Relaxed structures from a DFT study of a free-standing (001) film of 10 cation layers cut from rutile (P42/mnm) SnO2; bare

They can include metastable forms, forms that only their symmetry keeps from distorting, and reference structures, such as a clean host or a free molecule. Many lattices were held, and may come from another functional. Learned potentials proposed many of the starting structures, and made any amorphous part.

A film (20 O and 10 Sn atoms), relaxed in r2SCAN+rVV10:
30
Lattice="4.7479 0 0 0 4.7479 0 0 0 28.6" pbc="T T F"
O 1.363 1.37 6.992
O 3.377 3.385 6.992
Sn 4.744 0.003 7.292
Sn 2.37 2.377 8.559
O 3.796 0.953 8.771
O 0.947 3.803 8.771
O 1.449 1.456 10.253
O 3.293 3.3 10.252
Sn 4.745 0.003 10.371
O 3.821 0.93 11.931
Sn 2.372 2.378 11.85
O 0.924 3.828 11.931
Sn 4.747 0.005 13.537
O 1.451 1.457 13.476
O 3.295 3.301 13.475
O 3.826 0.928 15.125
Sn 2.374 2.38 15.064
O 0.922 3.832 15.125
O 1.449 1.456 16.67
O 3.3 3.306 16.669
Sn 0.001 0.007 16.75
Sn 2.376 2.382 18.229
O 3.827 0.93 18.348
O 0.924 3.833 18.348
O 1.426 1.433 19.829
O 3.325 3.331 19.829
Sn 0.002 0.008 20.041
Sn 2.376 2.382 21.309
O 3.742 1.015 21.608
O 1.009 3.749 21.608
